Relaxed structures: P63/mmc Zr(10-10) on R-3m GaGeTe(0001)

7 cells of Zr(10-10) on 8 of GaGeTe(0001), with [1-211] along [41-50]; the film is strained by +1.1% and −3.2% in the plane and +1.0% along its normal. The learned potential PET-MAD placed the film on the substrate, for up to three pairs of terminations. DFT then relaxed up to 6 Å on each side of the interface, with the rest of the substrate held and the rest of the film rigid, and the same atoms of each slab alone.

The interface (Ga32Ge32Te32Zr70), relaxed in r2SCAN+rVV10:
166
Lattice="-2.0269 10.5322 0 -10.1347 -3.5107 0 0 0 48" pbc="T T F"
Te -10.127 -3.508 6.769
Te -8.1 0.002 6.769
Te -4.046 0.002 6.769
Te -10.127 3.513 6.769
Te -6.073 3.513 6.769
Te -2.019 3.513 6.769
Te -8.1 7.024 6.769
Te -4.046 7.024 6.769
Ga -8.101 -2.338 8.026
Ga -10.128 1.173 8.026
Ga -6.074 1.173 8.026
Ga -2.021 1.173 8.026
Ga -8.101 4.684 8.026
Ga -4.047 4.684 8.026
Ga -6.074 8.194 8.026
Ga -2.021 8.194 8.026
Ge -8.107 -2.341 10.449
Ge -10.134 1.17 10.449
Ge -6.08 1.17 10.449
Ge -2.026 1.17 10.449
Ge -8.107 4.681 10.449
Ge -4.053 4.681 10.449
Ge -6.08 8.192 10.449
Ge -2.026 8.192 10.449
Ge -10.135 -1.17 11.261
Ge -6.081 -1.17 11.261
Ge -8.108 2.34 11.261
Ge -4.054 2.341 11.261
Ge -10.135 5.851 11.261
Ge -6.081 5.851 11.261
Ge -2.027 5.851 11.261
Ge -4.054 9.362 11.261
Ga -10.135 -1.17 13.685
Ga -6.081 -1.17 13.685
Ga -8.108 2.34 13.685
Ga -4.054 2.341 13.685
Ga -10.135 5.851 13.685
Ga -6.081 5.851 13.685
Ga -2.027 5.851 13.685
Ga -4.054 9.362 13.685
Te -8.108 0 14.945
Te -4.054 0 14.945
Te 0 0 14.945
Te -10.135 3.511 14.945
Te -6.081 3.511 14.945
Te -2.027 3.511 14.945
Te -8.108 7.021 14.945
Te -4.054 7.021 14.945
Te -10.135 -1.17 18.511
Te -6.081 -1.17 18.511
Te -8.108 2.34 18.511
Te -4.054 2.341 18.511
Te -10.135 5.851 18.511
Te -6.081 5.851 18.511
Te -2.027 5.851 18.511
Te -4.054 9.362 18.511
Ga -8.108 0 19.771
Ga -4.054 0 19.771
Ga 0 0 19.771
Ga -10.135 3.511 19.771
Ga -6.081 3.511 19.771
Ga -2.027 3.511 19.771
Ga -8.108 7.021 19.771
Ga -4.054 7.021 19.771
Ge -8.108 0 22.195
Ge -4.054 0 22.195
Ge 0 0 22.195
Ge -10.135 3.511 22.195
Ge -6.081 3.511 22.195
Ge -2.027 3.511 22.195
Ge -8.108 7.021 22.195
Ge -4.054 7.021 22.195
Ge -4.07 4.67 22.942
Ge -6.1 8.186 22.936
Ge -2.042 1.182 22.985
Ge -8.051 4.691 22.964
Ge -2.001 8.238 23.026
Ge -8.122 -2.343 23.107
Ge -10.144 1.141 23.067
Ge -6.083 1.179 23.08
Ga -8.481 3.455 25.039
Ga -10.737 4.625 25.099
Ga -1.047 1.363 25.228
Ga -6.951 1.271 25.439
Ga -4.36 4.814 25.359
Ga -6.028 8.3 25.382
Ga -8.598 -1.747 25.539
Ga -9.726 0.998 25.542
Te -3.812 9.445 26.243
Te -2.009 6.102 26.252
Te -3.516 2.523 26.74
Te -6.584 6.18 27.07
Te -10.557 6.141 27.499
Te -5.293 -0.996 27.551
Zr -8.108 -0.038 27.73
Te -8.285 3.035 27.853
Zr -4.052 5.182 28.109
Zr -10.767 1.609 28.552
Zr -5.473 1.849 28.641
Te -0.518 2.26 28.584
Zr -2.682 8.066 28.597
Zr -2.658 0.066 28.803
Zr -8.528 7.12 29.25
Zr -6.565 4.635 29.571
Zr -5.614 7.66 29.614
Zr -9.911 4.372 29.995
Zr -2.91 3.206 30.059
Zr -11.773 7.1 30.084
Zr -6.065 -0.685 30.315
Zr -7.912 1.717 30.404
Zr -1.967 6.051 31.17
Zr -10 -0.075 31.34
Zr -3.75 8.809 31.648
Zr -3.783 0.757 31.687
Zr -5.721 3.057 31.904
Zr -7.895 5.655 31.922
Zr -7.871 -2.359 32.006
Zr -4.805 5.941 32.504
Zr -6.8 8.439 32.718
Zr -0.823 0.938 32.788
Zr -9.042 2.87 32.799
Zr -10.974 5.333 32.805
Zr -2.712 3.503 32.948
Zr -6.877 0.402 32.98
Zr -8.891 -1.113 34.641
Zr -2.81 -0.612 34.641
Zr -10.918 1.394 34.641
Zr -4.837 1.896 34.641
Zr -6.864 4.403 34.641
Zr -8.891 6.911 34.641
Zr -2.81 7.413 34.641
Zr -5.854 -0.855 35.612
Zr -7.88 1.652 35.612
Zr -1.8 2.154 35.612
Zr -9.907 4.16 35.612
Zr -3.827 4.662 35.612
Zr -11.934 6.668 35.612
Zr -5.854 7.169 35.612
Zr -7.874 -2.371 37.447
Zr -9.901 0.136 37.447
Zr -3.82 0.638 37.447
Zr -5.847 3.145 37.447
Zr -7.874 5.653 37.447
Zr -1.793 6.155 37.447
Zr -3.82 8.662 37.447
Zr -6.863 0.392 38.408
Zr -0.782 0.894 38.408
Zr -8.89 2.9 38.408
Zr -2.809 3.402 38.408
Zr -10.917 5.408 38.408
Zr -4.836 5.909 38.408
Zr -6.863 8.417 38.408
Zr -8.88 -1.12 40.2
Zr -2.8 -0.619 40.2
Zr -10.907 1.387 40.2
Zr -4.826 1.889 40.2
Zr -6.853 4.397 40.2
Zr -8.88 6.904 40.2
Zr -2.8 7.406 40.2
Zr -5.843 -0.865 41.145
Zr -7.87 1.643 41.145
Zr -1.789 2.144 41.145
Zr -9.897 4.15 41.145
Zr -3.816 4.652 41.145
Zr -11.924 6.658 41.145
Zr -5.843 7.16 41.145

The strained slab of P63/mmc Zr(10-10) alone (Zr70), relaxed in r2SCAN+rVV10:
70
Lattice="-2.0269 10.5322 0 -10.1347 -3.5107 0 0 0 25.6" pbc="T T F"
Zr -8.832 -0.648 6.745
Zr -2.76 -0.145 6.739
Zr -10.856 1.861 6.737
Zr -4.765 2.357 6.747
Zr -6.806 4.874 6.738
Zr -8.824 7.372 6.738
Zr -2.738 7.876 6.739
Zr -9.84 -3.405 7.676
Zr -5.79 -0.397 7.674
Zr -7.81 2.114 7.673
Zr -1.731 2.615 7.672
Zr -9.841 4.619 7.674
Zr -3.761 5.123 7.675
Zr -5.783 7.631 7.675
Zr -7.811 -1.9 9.485
Zr -9.837 0.61 9.483
Zr -3.758 1.11 9.486
Zr -5.785 3.617 9.486
Zr -7.81 6.125 9.485
Zr -1.731 6.626 9.485
Zr -3.756 9.135 9.484
Zr -4.77 -1.647 10.497
Zr -6.798 0.861 10.498
Zr -0.717 1.363 10.498
Zr -8.826 3.37 10.497
Zr -2.745 3.871 10.497
Zr -10.852 5.877 10.498
Zr -4.772 6.378 10.498
Zr -8.822 -0.647 12.321
Zr -2.742 -0.145 12.321
Zr -10.849 1.861 12.321
Zr -4.769 2.362 12.321
Zr -6.795 4.87 12.321
Zr -8.822 7.378 12.321
Zr -2.742 7.879 12.321
Zr -9.839 -3.398 13.293
Zr -5.785 -0.389 13.293
Zr -7.812 2.119 13.293
Zr -1.731 2.62 13.293
Zr -9.839 4.627 13.293
Zr -3.758 5.128 13.293
Zr -5.785 7.636 13.293
Zr -7.806 -1.905 15.127
Zr -9.833 0.603 15.127
Zr -3.752 1.104 15.127
Zr -5.779 3.612 15.127
Zr -7.806 6.12 15.127
Zr -1.725 6.621 15.127
Zr -3.752 9.129 15.127
Zr -4.768 -1.649 16.089
Zr -6.795 0.859 16.089
Zr -0.714 1.36 16.089
Zr -8.821 3.367 16.089
Zr -2.741 3.868 16.089
Zr -10.848 5.874 16.089
Zr -4.768 6.376 16.089
Zr -8.812 -0.654 17.88
Zr -2.731 -0.152 17.88
Zr -10.839 1.854 17.88
Zr -4.758 2.355 17.88
Zr -6.785 4.863 17.88
Zr -8.812 7.371 17.88
Zr -2.731 7.872 17.88
Zr -5.775 -0.398 18.825
Zr -7.802 2.109 18.825
Zr -1.721 2.611 18.825
Zr -9.829 4.617 18.825
Zr -3.748 5.118 18.825
Zr -11.856 7.125 18.825
Zr -5.775 7.626 18.825
